Relaxed point defects in Mg2RuH6 (Fm-3m)

Each is one defect in a periodic cell, named by the atoms that it adds and removes. Nearby atoms may have rearranged, and its site needn't be the most stable one. Unless it was free, the lattice is the bulk crystal's, which may come from another functional.

Li in place of one Mg atom (H78LiMg25Ru13, charge +1), loosely relaxed in r2SCAN:
117
Lattice="9.9099 -3.3033 0 0 -9.9099 -3.3033 -3.3033 0 -9.9099" pbc="T T T"
Ru -3.183 -9.926 -13.116
H -1.994 -9.845 -11.963
H 6.565 -9.834 -11.554
Mg 1.736 -8.161 -11.577
Li -1.722 -7.911 -11.571
Mg 4.986 -11.458 -11.489
H 3.474 -9.874 -11.53
Mg 4.999 -8.246 -11.535
H 0.019 -6.556 -11.523
H 1.642 -9.883 -10.255
Ru -0.016 -9.917 -9.967
H 0.061 -4.963 -9.991
H 5.088 -3.345 -10.026
H 3.325 -11.545 -9.908
H 6.63 -11.544 -9.942
Ru 6.589 -9.865 -9.874
H 3.32 -8.258 -9.902
H 6.594 -8.195 -9.864
H -1.644 -6.561 -9.932
H 1.66 -6.584 -9.912
Ru 3.333 -6.585 -9.902
H 5.008 -6.582 -9.881
H 6.737 -4.996 -9.873
H 3.349 -4.908 -9.899
H -1.645 -3.368 -9.906
Ru 0.024 -3.3 -9.883
H 1.702 -3.266 -9.896
H 4.918 -9.894 -9.824
H -0.005 -8.244 -9.826
H -1.662 -9.939 -9.68
H -0.03 -1.615 -9.738
H 0.199 -10.039 -8.399
H 3.185 -9.898 -8.291
Mg -1.673 -8.246 -8.343
Mg 1.667 -8.242 -8.288
H 6.6 -6.686 -8.252
H 0.004 -6.528 -8.276
H 6.093 -3.351 -8.312
H 3.369 -3.331 -8.268
Mg 1.754 -1.725 -8.264
Mg 4.985 -11.56 -8.248
H 6.647 -9.915 -8.204
Mg 4.967 -8.289 -8.244
H 3.307 -6.605 -8.227
Mg 4.9 -5.061 -8.176
Mg -1.651 -5.029 -8.247
Mg 1.667 -4.961 -8.247
H 0.023 -3.465 -8.218
Mg -1.667 -1.92 -8.212
H -0.011 -1.68 -6.818
H 4.968 -9.932 -6.698
H 0.008 -8.307 -6.703
H 6.636 -11.533 -6.611
Ru 3.299 -9.914 -6.617
H 8.26 -9.914 -6.586
H 3.32 -8.241 -6.613
Ru 0.023 -6.629 -6.603
H 1.698 -6.618 -6.631
H 4.939 -6.637 -6.579
Ru 6.612 -6.636 -6.579
H 3.324 -4.986 -6.565
H 6.611 -4.959 -6.623
H 1.653 -3.318 -6.609
Ru 3.328 -3.31 -6.591
H 4.998 -3.313 -6.569
H 1.626 -9.888 -6.502
H 6.599 -8.308 -6.545
H 0.035 -4.959 -6.505
H -1.624 -3.369 -6.549
Mg 8.244 -11.496 -5.006
H 6.512 -9.932 -4.956
Mg 1.744 -8.146 -4.984
H 3.36 -6.623 -4.962
Mg 8.236 -4.964 -4.965
H 6.507 -3.308 -4.953
H 0.033 -3.23 -4.986
Mg 1.703 -1.691 -4.987
Mg 4.983 -11.555 -4.945
H 3.436 -9.929 -4.94
Mg 4.967 -8.27 -4.927
Mg 8.28 -8.259 -4.942
H 0.054 -6.706 -4.931
H 6.597 -6.604 -4.908
Mg 1.682 -4.951 -4.935
Mg 4.97 -4.958 -4.917
H 3.34 -3.299 -4.919
H -0.127 -9.886 -4.847
H 1.615 -9.866 -3.853
H 8.313 -9.898 -3.408
H 0.004 -4.953 -3.361
H 8.318 -3.295 -3.425
H 6.694 -11.596 -3.268
Ru 6.648 -9.919 -3.283
H 6.632 -8.245 -3.303
H 1.674 -6.578 -3.287
Ru 3.354 -6.593 -3.284
H 5.026 -6.618 -3.267
H 8.259 -6.585 -3.338
H 6.632 -4.969 -3.287
H 3.356 -4.919 -3.315
Ru 0.022 -3.278 -3.309
H 1.696 -3.32 -3.299
Ru 6.643 -3.295 -3.288
H 3.3 -1.677 -3.341
H 0.036 -1.601 -3.255
H 0.055 -8.261 -3.187
H 3.292 -8.281 -3.192
H 4.972 -3.282 -3.183
H 4.967 -9.935 -3.135
H 6.657 -6.591 -1.665
Mg 8.252 -5.01 -1.687
Mg 1.725 -1.729 -1.712
Mg 1.675 -4.98 -1.638
Mg 4.976 -4.937 -1.645
H 0.013 -3.334 -1.636
H 6.766 -3.287 -1.615
H 3.339 -3.218 -1.644

Li in place of one Mg atom (H78LiMg25Ru13, charge +3), loosely relaxed in r2SCAN:
117
Lattice="9.9099 -3.3033 0 0 -9.9099 -3.3033 -3.3033 0 -9.9099" pbc="T T T"
Ru -3.135 -9.899 -12.995
H -0.063 -8.455 -12.177
H 0.183 -10.372 -12.068
H -2.06 -9.77 -11.564
Mg 1.945 -8.174 -11.584
Li -2.013 -7.755 -11.591
H 3.232 -9.917 -11.528
H 6.528 -9.752 -11.492
Mg 5.035 -8.233 -11.501
H -0.008 -6.221 -11.46
Mg 4.906 -11.399 -11.411
Ru -0.318 -9.558 -10.771
H -0.666 -8.117 -10.081
H 1.137 -9.412 -10.037
H 1.716 -3.337 -9.95
H 5.19 -3.343 -10.022
H 3.19 -11.537 -9.905
H 6.561 -11.509 -9.876
H 1.68 -6.609 -9.893
Ru 3.361 -6.576 -9.857
H 3.375 -4.9 -9.883
H -1.638 -3.404 -9.913
Ru 0.041 -3.362 -9.92
H 4.851 -9.872 -9.827
Ru 6.524 -9.818 -9.812
H 3.351 -8.258 -9.83
H 6.539 -8.154 -9.798
H -1.71 -6.467 -9.815
H 5.034 -6.548 -9.83
H 0.058 -5.014 -9.69
H 6.757 -4.967 -9.704
H -0.902 -9.831 -9.244
Mg 1.752 -1.743 -8.389
H 3.198 -9.995 -8.297
Mg -1.793 -8.147 -8.26
H 0.062 -6.778 -8.272
H 5.908 -3.261 -8.312
Mg -1.664 -1.975 -8.302
Mg 4.982 -11.555 -8.243
Mg 4.988 -8.274 -8.215
H 6.628 -6.678 -8.201
H 3.327 -6.534 -8.185
Mg -1.633 -5.025 -8.224
Mg 1.647 -4.937 -8.23
H 3.304 -3.343 -8.227
H 0.075 -3.192 -8.243
H 6.547 -9.872 -8.143
Mg 1.817 -8.111 -8.138
Mg 4.906 -5.05 -8.111
H -0.111 -1.202 -6.996
H 3.338 -8.26 -6.692
H 0.011 -4.988 -6.654
H 6.641 -11.555 -6.6
H 8.275 -9.957 -6.642
H 1.604 -9.906 -6.597
Ru 3.286 -9.925 -6.616
H 4.965 -9.936 -6.608
Ru 0.038 -6.671 -6.594
H 6.634 -4.929 -6.592
H 1.586 -3.3 -6.565
H 0.033 -8.353 -6.546
H 6.667 -8.288 -6.511
H 4.959 -6.654 -6.53
H 1.715 -6.625 -6.523
Ru 6.636 -6.614 -6.531
H 3.304 -4.99 -6.486
H -1.588 -3.288 -6.521
Ru 3.268 -3.31 -6.549
H 4.942 -3.287 -6.52
Mg 4.997 -11.588 -4.968
Mg 8.25 -11.492 -4.991
H 6.758 -9.942 -4.971
Mg 1.71 -8.213 -4.957
H 6.611 -3.325 -4.97
H 0.027 -3.158 -4.968
H 3.357 -9.807 -4.942
Mg 5.026 -8.332 -4.949
Mg 8.306 -8.289 -4.927
H -0.003 -6.61 -4.916
H 6.585 -6.613 -4.857
Mg 1.639 -5.008 -4.925
Mg 4.974 -4.974 -4.915
H 3.332 -3.311 -4.872
H 3.385 -7.1 -4.78
Mg 8.103 -5.093 -4.79
H -0.078 -9.932 -4.698
Mg 1.868 -1.857 -4.736
H 1.634 -9.924 -3.828
H 3.386 -5.123 -3.569
H 5.018 -9.969 -3.453
H 8.347 -3.314 -3.351
H 6.753 -11.621 -3.288
Ru 6.684 -9.938 -3.303
H 6.682 -8.264 -3.323
H 8.269 -6.588 -3.275
H 0.001 -4.932 -3.349
H 1.706 -3.375 -3.25
Ru 0.03 -3.261 -3.285
Ru 6.662 -3.322 -3.29
H 8.352 -9.896 -3.193
H 0.084 -8.232 -3.183
H 1.649 -6.575 -3.23
H 6.608 -4.996 -3.239
H 4.984 -3.321 -3.243
H 3.331 -1.694 -3.186
H 0.051 -1.577 -3.219
Ru 3.328 -6.687 -3.141
H 5.007 -6.727 -3.136
H 3.327 -3.544 -1.677
Mg 1.764 -1.76 -1.663
H 6.714 -6.605 -1.624
Mg 1.654 -4.974 -1.562
Mg 4.973 -4.977 -1.585
Mg 8.239 -5.028 -1.649
H 0.026 -3.325 -1.608
H 6.724 -3.304 -1.612
H 3.328 -1.701 -0.241

Li in place of one Mg atom (H78LiMg25Ru13, atomic moments summing to 0.6 μB), loosely relaxed in r2SCAN:
117
Lattice="9.9099 -3.3033 0 0 -9.9099 -3.3033 -3.3033 0 -9.9099" pbc="T T T"
Ru -3.244 -9.924 -13.179
H -2.041 -9.808 -12.084
H 6.579 -9.87 -11.551
Mg 1.621 -8.238 -11.55
H 0.029 -6.568 -11.55
Mg 4.981 -11.466 -11.503
H 3.431 -9.879 -11.533
Mg 4.975 -8.256 -11.536
Li -1.582 -8.028 -11.489
H 1.699 -9.905 -10.073
H -0.005 -8.26 -9.951
H 0.056 -4.975 -9.971
H 5.012 -3.33 -10.022
H 6.633 -11.557 -9.942
H 3.335 -11.542 -9.905
Ru 0.031 -9.943 -9.901
Ru 6.595 -9.879 -9.872
H 3.315 -8.269 -9.901
H 6.603 -8.209 -9.862
H -1.638 -6.581 -9.922
H 1.651 -6.603 -9.903
Ru 3.324 -6.598 -9.899
H 4.997 -6.602 -9.888
H 6.693 -4.992 -9.883
H 3.327 -4.922 -9.902
H -1.649 -3.355 -9.91
Ru 0.02 -3.307 -9.898
H 1.696 -3.267 -9.892
H -1.646 -9.944 -9.843
H 4.924 -9.898 -9.832
H -0.034 -1.623 -9.803
Mg -1.629 -8.281 -8.35
H 0.134 -9.964 -8.253
H 3.24 -9.9 -8.263
Mg 1.645 -8.289 -8.277
H 0 -6.56 -8.271
H 6.632 -6.642 -8.264
Mg -1.648 -4.999 -8.254
Mg 1.667 -4.958 -8.25
H 3.371 -3.314 -8.272
H 6.134 -3.327 -8.33
Mg 4.99 -11.562 -8.247
H 6.657 -9.929 -8.203
Mg 4.972 -8.286 -8.241
H 3.304 -6.622 -8.225
Mg 4.916 -5.046 -8.202
H 0.022 -3.426 -8.227
Mg -1.581 -1.791 -8.172
Mg 1.698 -1.665 -8.242
H 4.998 -9.933 -6.661
H 0.043 -1.705 -6.68
H 6.647 -11.537 -6.609
Ru 3.329 -9.917 -6.591
H 8.259 -9.896 -6.58
H 0.007 -8.287 -6.638
H 6.614 -8.286 -6.559
H 3.348 -8.241 -6.585
Ru 0.02 -6.612 -6.594
H 1.696 -6.614 -6.63
H 4.956 -6.615 -6.596
Ru 6.628 -6.615 -6.593
H 3.318 -4.979 -6.584
H 6.632 -4.938 -6.639
H -1.609 -3.339 -6.566
H 1.658 -3.308 -6.624
Ru 3.331 -3.304 -6.596
H 5.002 -3.311 -6.56
H 1.655 -9.888 -6.495
H 0.034 -4.938 -6.544
Mg 8.251 -11.503 -4.995
H 6.537 -9.922 -4.963
Mg 1.732 -8.146 -4.97
H 3.349 -6.591 -4.989
Mg 8.294 -4.926 -4.961
H 0.029 -3.26 -4.961
H 6.575 -3.31 -4.959
Mg 1.669 -1.634 -4.983
Mg 4.981 -11.556 -4.939
H -0.185 -9.906 -4.911
H 3.433 -9.93 -4.916
Mg 4.97 -8.257 -4.921
Mg 8.28 -8.247 -4.943
H 0.05 -6.648 -4.925
H 6.623 -6.578 -4.921
Mg 4.982 -4.951 -4.929
Mg 1.685 -4.938 -4.939
H 3.316 -3.288 -4.924
H 1.565 -9.914 -3.895
H 8.31 -9.898 -3.383
H 6.67 -11.59 -3.273
Ru 6.643 -9.915 -3.291
H 0.041 -8.256 -3.252
H 3.283 -8.259 -3.257
H 6.623 -8.241 -3.302
H 1.674 -6.578 -3.294
Ru 3.35 -6.573 -3.314
H 5.022 -6.621 -3.292
H 8.256 -6.604 -3.311
H 0.007 -4.976 -3.341
H 6.625 -4.973 -3.288
H 3.355 -4.903 -3.312
Ru 0.021 -3.303 -3.286
H 1.693 -3.335 -3.289
Ru 6.636 -3.297 -3.286
H 8.309 -3.305 -3.345
H 3.314 -1.677 -3.314
H 4.963 -9.925 -3.178
H 4.964 -3.28 -3.243
H 0.034 -1.629 -3.23
H 6.622 -6.618 -1.661
Mg 4.97 -4.954 -1.652
Mg 8.243 -5.014 -1.68
H 3.337 -3.256 -1.658
Mg 1.719 -1.755 -1.707
Mg 1.663 -5.013 -1.642
H 0.015 -3.359 -1.615
H 6.691 -3.289 -1.613

Li in place of one Mg atom (H78LiMg25Ru13, charge +2, atomic moments summing to 0.8 μB), loosely relaxed in r2SCAN:
117
Lattice="9.9099 -3.3033 0 0 -9.9099 -3.3033 -3.3033 0 -9.9099" pbc="T T T"
Ru -3.171 -9.916 -13.097
H -1.948 -9.804 -11.934
Mg 1.78 -8.103 -11.657
Li -1.769 -7.845 -11.695
H 6.591 -9.857 -11.553
Mg 4.984 -11.452 -11.471
H 3.414 -9.858 -11.505
Mg 5.011 -8.245 -11.523
H 0.024 -6.544 -11.538
H 1.487 -10.054 -10.191
Ru -0.141 -9.828 -10.042
H 0.451 -8.271 -10.009
H 5.105 -3.314 -9.989
H 6.649 -11.578 -9.92
H 3.301 -11.522 -9.908
Ru 6.624 -9.892 -9.871
H 3.26 -8.254 -9.894
H 6.621 -8.223 -9.875
H -1.605 -6.588 -9.922
Ru 3.344 -6.578 -9.895
H 5.016 -6.635 -9.879
H 1.673 -6.504 -9.906
H 0.043 -4.961 -9.939
H 3.405 -4.902 -9.895
H -1.649 -3.361 -9.919
Ru 0.02 -3.292 -9.881
H 1.7 -3.289 -9.903
H 4.95 -9.887 -9.833
H 6.715 -4.984 -9.828
H -0.024 -1.606 -9.809
H 0.035 -9.852 -8.472
Mg 4.976 -11.565 -8.254
H 3.187 -9.906 -8.312
H 0.026 -6.597 -8.273
H 3.376 -3.322 -8.267
H 6.087 -3.325 -8.297
Mg -1.719 -1.938 -8.26
Mg 1.791 -1.764 -8.348
H 6.651 -9.907 -8.2
Mg 4.979 -8.291 -8.248
Mg -1.737 -8.185 -8.195
Mg 1.722 -8.174 -8.217
H 6.59 -6.713 -8.25
H 3.32 -6.588 -8.22
Mg 4.898 -5.057 -8.165
Mg -1.635 -5.021 -8.244
Mg 1.664 -4.952 -8.243
H 0.02 -3.399 -8.209
H 0.077 -1.548 -6.857
H 4.962 -9.918 -6.692
H 6.622 -11.526 -6.591
Ru 3.288 -9.914 -6.635
H 8.259 -9.919 -6.578
H 0.029 -8.31 -6.605
H 3.308 -8.239 -6.625
H 4.933 -6.676 -6.582
Ru 0.022 -6.63 -6.594
H 1.697 -6.595 -6.596
Ru 6.604 -6.647 -6.577
H 0.022 -4.956 -6.554
H 3.308 -4.964 -6.57
H 6.545 -4.971 -6.633
H -1.628 -3.319 -6.55
H 1.633 -3.281 -6.622
Ru 3.31 -3.286 -6.59
H 1.613 -9.898 -6.541
H 6.636 -8.317 -6.534
H 4.98 -3.294 -6.547
H -1.64 -0.545 -6.493
Mg 4.973 -11.543 -4.958
Mg 8.248 -11.491 -4.967
H 3.412 -9.908 -4.957
Mg 1.746 -8.137 -4.967
H 3.358 -6.597 -4.979
H 6.574 -3.323 -4.951
H 0.012 -3.21 -4.99
H 6.543 -9.931 -4.94
Mg 4.956 -8.261 -4.946
Mg 8.276 -8.262 -4.946
H 0.033 -6.642 -4.92
H 6.58 -6.61 -4.905
Mg 1.679 -4.941 -4.94
Mg 4.951 -4.946 -4.927
H 3.312 -3.287 -4.918
Mg 1.731 -1.717 -4.912
H -0.153 -9.916 -4.812
Mg 8.156 -5.046 -4.85
H 1.599 -9.901 -3.906
H 8.305 -9.884 -3.358
H 0.005 -4.937 -3.35
H 6.704 -11.588 -3.261
Ru 6.635 -9.911 -3.264
H 6.629 -8.237 -3.313
Ru 3.355 -6.568 -3.302
H 5.027 -6.582 -3.301
H 8.252 -6.602 -3.296
H 1.675 -6.536 -3.315
H 3.357 -4.895 -3.323
Ru 0.015 -3.262 -3.31
H 1.69 -3.312 -3.301
Ru 6.648 -3.289 -3.277
H 8.325 -3.294 -3.342
H 3.316 -1.677 -3.323
H 0.023 -1.584 -3.255
H 4.952 -9.927 -3.168
H 3.294 -8.256 -3.225
H 0.079 -8.246 -3.218
H 6.617 -4.963 -3.248
H 4.974 -3.28 -3.221
H 6.667 -6.581 -1.659
Mg 8.247 -5.006 -1.655
Mg 1.732 -1.737 -1.709
Mg 1.689 -4.981 -1.636
Mg 4.967 -4.925 -1.64
H 0.026 -3.327 -1.635
H 3.337 -3.266 -1.645
H 6.707 -3.267 -1.601
